Relaxed structures from a DFT study of the gas-phase abstraction Si(OCH3)4 + H → Si(OCH2)(OCH3)3 + H2

They can include metastable forms and fragments. Learned potentials proposed many of the starting structures.

A free molecule (4 C, 11 H, 4 O and 1 Si atoms, doublet), relaxed in ωB97X-D3(BJ):
20
pbc="F F F"
C -0.4 0.327 -2.714
H -0.135 -0.034 -3.71
H -1.343 0.845 -2.516
O 0.189 -0.347 -1.685
Si 0.002 0.05 -0.099
O -1.587 0.277 0.146
C -2.107 0.799 1.361
H -3.202 0.847 1.275
H -1.847 0.151 2.216
H -1.717 1.811 1.554
O 0.639 -1.176 0.761
C 0.273 -2.531 0.543
H 0.816 -3.155 1.269
H 0.539 -2.852 -0.477
H -0.811 -2.679 0.69
O 0.781 1.409 0.321
C 2.196 1.531 0.274
H 2.567 1.42 -0.759
H 2.679 0.773 0.911
H 2.467 2.533 0.64
